Relaxed structures: LaScO3/CaSnO3 on LaScO3(001)

Each layer is strained to the substrate's lattice, and an alloy is one ordered cell. In a superlattice, the layers' middles were held while the interfaces relaxed.

Bulk CaSnO3, strained in its (001) plane, started from a⁻a⁻c⁻ tilts (CaSnO3), relaxed in r2SCAN:
{"group": "C2/c", "cell": {"a": 9.692, "b": 5.733, "c": 5.733, "beta": 126.26}, "sites": [["Ca", "4e", 0, 0.2718, 0.25], ["O", "4e", 0, 0.1392, 0.75], ["O", "8f", 0.1896, 0.4999, 0.6895], ["Sn", "4c", 0.25, 0.25, 0]]}
